Relaxed structures from a DFT study of MgO (Fm-3m); in shear on (110) along [001]

They can include metastable forms, forms that only their symmetry keeps from distorting, and reference structures, such as a clean host or a free molecule. Many lattices were held, and may come from another functional.

The crystal (MgO), relaxed in r2SCAN with its shear strain held at 1.4% and its other strains free:
{"group": "C2/m", "cell": {"a": 5.104, "b": 2.967, "c": 2.967, "beta": 124.73}, "sites": [["Mg", "2a", 0, 0, 0], ["O", "2d", 0, 0.5, 0.5]]}

The crystal (MgO), relaxed in r2SCAN with its shear strain held at 3.5% and its other strains free:
{"group": "C2/m", "cell": {"a": 5.052, "b": 2.968, "c": 2.967, "beta": 123.93}, "sites": [["Mg", "2a", 0, 0, 0], ["O", "2d", 0, 0.5, 0.5]]}

The crystal (MgO), relaxed in r2SCAN with its shear strain held at 7% and its other strains free:
{"group": "C2/m", "cell": {"a": 4.965, "b": 2.974, "c": 2.969, "beta": 122.61}, "sites": [["Mg", "2a", 0, 0, 0], ["O", "2d", 0, 0.5, 0.5]]}

The crystal (MgO), relaxed in r2SCAN with its shear strain held at 10.5% and its other strains free:
{"group": "C2/m", "cell": {"a": 4.875, "b": 2.984, "c": 2.972, "beta": 121.31}, "sites": [["Mg", "2a", 0, 0, 0], ["O", "2d", 0, 0.5, 0.5]]}

The crystal (MgO), relaxed in r2SCAN with its shear strain held at 14% and its other strains free:
{"group": "C2/m", "cell": {"a": 4.783, "b": 2.998, "c": 2.977, "beta": 120.03}, "sites": [["Mg", "2a", 0, 0, 0], ["O", "2d", 0, 0.5, 0.5]]}

The crystal (MgO), relaxed in r2SCAN with its shear strain held at 17.5% and its other strains free:
{"group": "C2/m", "cell": {"a": 4.688, "b": 3.019, "c": 2.983, "beta": 118.78}, "sites": [["Mg", "2a", 0, 0, 0], ["O", "2d", 0, 0.5, 0.5]]}

The crystal (MgO), relaxed in r2SCAN with its shear strain held at 21% and its other strains free:
{"group": "C2/m", "cell": {"a": 4.589, "b": 3.046, "c": 2.99, "beta": 117.56}, "sites": [["Mg", "2a", 0, 0, 0], ["O", "2d", 0, 0.5, 0.5]]}

The crystal (MgO), relaxed in r2SCAN with its shear strain held at 24.5% and its other strains free:
{"group": "C2/m", "cell": {"a": 4.487, "b": 3.082, "c": 2.999, "beta": 116.4}, "sites": [["Mg", "2a", 0, 0, 0], ["O", "2d", 0, 0.5, 0.5]]}

The crystal (MgO), relaxed in r2SCAN with its shear strain held at 28% and its other strains free:
{"group": "C2/m", "cell": {"a": 4.377, "b": 3.135, "c": 3.008, "beta": 115.32}, "sites": [["Mg", "2a", 0, 0, 0], ["O", "2d", 0, 0.5, 0.5]]}

The crystal (MgO), relaxed in r2SCAN with its shear strain held at 31.5% and its other strains free:
{"group": "C2/m", "cell": {"a": 4.259, "b": 3.209, "c": 3.018, "beta": 114.34}, "sites": [["Mg", "2a", 0, 0, 0], ["O", "2d", 0, 0.5, 0.5]]}

The crystal (MgO), relaxed in r2SCAN with its shear strain held at 38.5% and its other strains free:
{"group": "C2/m", "cell": {"a": 3.965, "b": 3.494, "c": 2.985, "beta": 111.57}, "sites": [["Mg", "2a", 0, 0, 0], ["O", "2d", 0, 0.5, 0.5]]}

The crystal (MgO), relaxed in r2SCAN with its shear strain held at 36.75% and its other strains free:
{"group": "C2/m", "cell": {"a": 4.054, "b": 3.391, "c": 3.012, "beta": 112.61}, "sites": [["Mg", "2a", 0, 0, 0], ["O", "2d", 0, 0.5, 0.5]]}

The crystal (MgO), relaxed in r2SCAN with its shear strain held at 33.76% and its other strains free:
{"group": "C2/m", "cell": {"a": 4.176, "b": 3.274, "c": 3.019, "beta": 113.62}, "sites": [["Mg", "2a", 0, 0, 0], ["O", "2d", 0, 0.5, 0.5]]}

The crystal (MgO), relaxed in r2SCAN with its shear strain held at 35% and its other strains free:
{"group": "C2/m", "cell": {"a": 4.128, "b": 3.316, "c": 3.017, "beta": 113.2}, "sites": [["Mg", "2a", 0, 0, 0], ["O", "2d", 0, 0.5, 0.5]]}

The crystal (MgO), relaxed in PBEsol with its shear strain held at 1.4% and its other strains free:
{"group": "C2/m", "cell": {"a": 5.123, "b": 2.978, "c": 2.977, "beta": 124.73}, "sites": [["Mg", "2a", 0, 0, 0], ["O", "2d", 0, 0.5, 0.5]]}

The crystal (MgO), relaxed in PBEsol with its shear strain held at 3.5% and its other strains free:
{"group": "C2/m", "cell": {"a": 5.071, "b": 2.979, "c": 2.978, "beta": 123.93}, "sites": [["Mg", "2a", 0, 0, 0], ["O", "2d", 0, 0.5, 0.5]]}

The crystal (MgO), relaxed in PBEsol with its shear strain held at 7% and its other strains free:
{"group": "C2/m", "cell": {"a": 4.983, "b": 2.985, "c": 2.98, "beta": 122.61}, "sites": [["Mg", "2a", 0, 0, 0], ["O", "2d", 0, 0.5, 0.5]]}

The crystal (MgO), relaxed in PBEsol with its shear strain held at 10.5% and its other strains free:
{"group": "C2/m", "cell": {"a": 4.893, "b": 2.995, "c": 2.982, "beta": 121.3}, "sites": [["Mg", "2a", 0, 0, 0], ["O", "2d", 0, 0.5, 0.5]]}

The crystal (MgO), relaxed in PBEsol with its shear strain held at 14% and its other strains free:
{"group": "C2/m", "cell": {"a": 4.801, "b": 3.01, "c": 2.987, "beta": 120.01}, "sites": [["Mg", "2a", 0, 0, 0], ["O", "2d", 0, 0.5, 0.5]]}

The crystal (MgO), relaxed in PBEsol with its shear strain held at 17.5% and its other strains free:
{"group": "C2/m", "cell": {"a": 4.705, "b": 3.031, "c": 2.992, "beta": 118.73}, "sites": [["Mg", "2a", 0, 0, 0], ["O", "2d", 0, 0.5, 0.5]]}

The crystal (MgO), relaxed in PBEsol with its shear strain held at 21% and its other strains free:
{"group": "C2/m", "cell": {"a": 4.607, "b": 3.059, "c": 2.998, "beta": 117.48}, "sites": [["Mg", "2a", 0, 0, 0], ["O", "2d", 0, 0.5, 0.5]]}

The crystal (MgO), relaxed in PBEsol with its shear strain held at 24.5% and its other strains free:
{"group": "C2/m", "cell": {"a": 4.503, "b": 3.096, "c": 3.004, "beta": 116.28}, "sites": [["Mg", "2a", 0, 0, 0], ["O", "2d", 0, 0.5, 0.5]]}

The crystal (MgO), relaxed in PBEsol with its shear strain held at 28% and its other strains free:
{"group": "C2/m", "cell": {"a": 4.393, "b": 3.15, "c": 3.011, "beta": 115.13}, "sites": [["Mg", "2a", 0, 0, 0], ["O", "2d", 0, 0.5, 0.5]]}

The crystal (MgO), relaxed in PBEsol with its shear strain held at 31.5% and its other strains free:
{"group": "C2/m", "cell": {"a": 4.273, "b": 3.226, "c": 3.017, "beta": 114.05}, "sites": [["Mg", "2a", 0, 0, 0], ["O", "2d", 0, 0.5, 0.5]]}

The crystal (MgO), relaxed in PBEsol with its shear strain held at 38.5% and its other strains free:
{"group": "C2/m", "cell": {"a": 3.969, "b": 3.521, "c": 2.968, "beta": 110.91}, "sites": [["Mg", "2a", 0, 0, 0], ["O", "2d", 0, 0.5, 0.5]]}

The crystal (MgO), relaxed in PBEsol with its shear strain held at 36.75% and its other strains free:
{"group": "C2/m", "cell": {"a": 4.061, "b": 3.415, "c": 3.0, "beta": 112.08}, "sites": [["Mg", "2a", 0, 0, 0], ["O", "2d", 0, 0.5, 0.5]]}

The crystal (MgO), relaxed in PBEsol with its shear strain held at 35.88% and its other strains free:
{"group": "C2/m", "cell": {"a": 4.101, "b": 3.372, "c": 3.009, "beta": 112.52}, "sites": [["Mg", "2a", 0, 0, 0], ["O", "2d", 0, 0.5, 0.5]]}

The crystal (MgO), relaxed in PBEsol with its shear strain held at 33.47% and its other strains free:
{"group": "C2/m", "cell": {"a": 4.199, "b": 3.284, "c": 3.014, "beta": 113.34}, "sites": [["Mg", "2a", 0, 0, 0], ["O", "2d", 0, 0.5, 0.5]]}

The crystal (MgO), relaxed in PBEsol with its shear strain held at 34.24% and its other strains free:
{"group": "C2/m", "cell": {"a": 4.169, "b": 3.31, "c": 3.014, "beta": 113.11}, "sites": [["Mg", "2a", 0, 0, 0], ["O", "2d", 0, 0.5, 0.5]]}

The crystal (MgO), relaxed in PBEsol with its shear strain held at 35% and its other strains free:
{"group": "C2/m", "cell": {"a": 4.138, "b": 3.337, "c": 3.009, "beta": 112.74}, "sites": [["Mg", "2a", 0, 0, 0], ["O", "2d", 0, 0.5, 0.5]]}

The crystal (MgO), relaxed in RPBE with its shear strain held at 1.4% and its other strains free:
{"group": "C2/m", "cell": {"a": 5.22, "b": 3.034, "c": 3.034, "beta": 124.73}, "sites": [["Mg", "2a", 0, 0, 0], ["O", "2d", 0, 0.5, 0.5]]}

The crystal (MgO), relaxed in RPBE with its shear strain held at 3.5% and its other strains free:
{"group": "C2/m", "cell": {"a": 5.167, "b": 3.036, "c": 3.034, "beta": 123.93}, "sites": [["Mg", "2a", 0, 0, 0], ["O", "2d", 0, 0.5, 0.5]]}

The crystal (MgO), relaxed in RPBE with its shear strain held at 7% and its other strains free:
{"group": "C2/m", "cell": {"a": 5.076, "b": 3.042, "c": 3.037, "beta": 122.62}, "sites": [["Mg", "2a", 0, 0, 0], ["O", "2d", 0, 0.5, 0.5]]}

The crystal (MgO), relaxed in RPBE with its shear strain held at 10.5% and its other strains free:
{"group": "C2/m", "cell": {"a": 4.984, "b": 3.053, "c": 3.041, "beta": 121.35}, "sites": [["Mg", "2a", 0, 0, 0], ["O", "2d", 0, 0.5, 0.5]]}

The crystal (MgO), relaxed in RPBE with its shear strain held at 14% and its other strains free:
{"group": "C2/m", "cell": {"a": 4.888, "b": 3.07, "c": 3.047, "beta": 120.1}, "sites": [["Mg", "2a", 0, 0, 0], ["O", "2d", 0, 0.5, 0.5]]}

The crystal (MgO), relaxed in RPBE with its shear strain held at 17.5% and its other strains free:
{"group": "C2/m", "cell": {"a": 4.789, "b": 3.093, "c": 3.055, "beta": 118.9}, "sites": [["Mg", "2a", 0, 0, 0], ["O", "2d", 0, 0.5, 0.5]]}

The crystal (MgO), relaxed in RPBE with its shear strain held at 21% and its other strains free:
{"group": "C2/m", "cell": {"a": 4.686, "b": 3.124, "c": 3.064, "beta": 117.76}, "sites": [["Mg", "2a", 0, 0, 0], ["O", "2d", 0, 0.5, 0.5]]}

The crystal (MgO), relaxed in RPBE with its shear strain held at 24.5% and its other strains free:
{"group": "C2/m", "cell": {"a": 4.577, "b": 3.169, "c": 3.077, "beta": 116.74}, "sites": [["Mg", "2a", 0, 0, 0], ["O", "2d", 0, 0.5, 0.5]]}

The crystal (MgO), relaxed in RPBE with its shear strain held at 28% and its other strains free:
{"group": "C2/m", "cell": {"a": 4.461, "b": 3.23, "c": 3.094, "beta": 115.89}, "sites": [["Mg", "2a", 0, 0, 0], ["O", "2d", 0, 0.5, 0.5]]}

The crystal (MgO), relaxed in RPBE with its shear strain held at 35% and its other strains free:
{"group": "C2/m", "cell": {"a": 4.202, "b": 3.464, "c": 3.128, "beta": 114.61}, "sites": [["Mg", "2a", 0, 0, 0], ["O", "2d", 0, 0.5, 0.5]]}

The crystal (MgO), relaxed in RPBE with its shear strain held at 31.5% and its other strains free:
{"group": "C2/m", "cell": {"a": 4.337, "b": 3.325, "c": 3.113, "beta": 115.22}, "sites": [["Mg", "2a", 0, 0, 0], ["O", "2d", 0, 0.5, 0.5]]}

The crystal (MgO), relaxed in RPBE with its shear strain held at 38.5% and its other strains free:
{"group": "C2/m", "cell": {"a": 4.029, "b": 3.672, "c": 3.086, "beta": 112.92}, "sites": [["Mg", "2a", 0, 0, 0], ["O", "2d", 0, 0.5, 0.5]]}
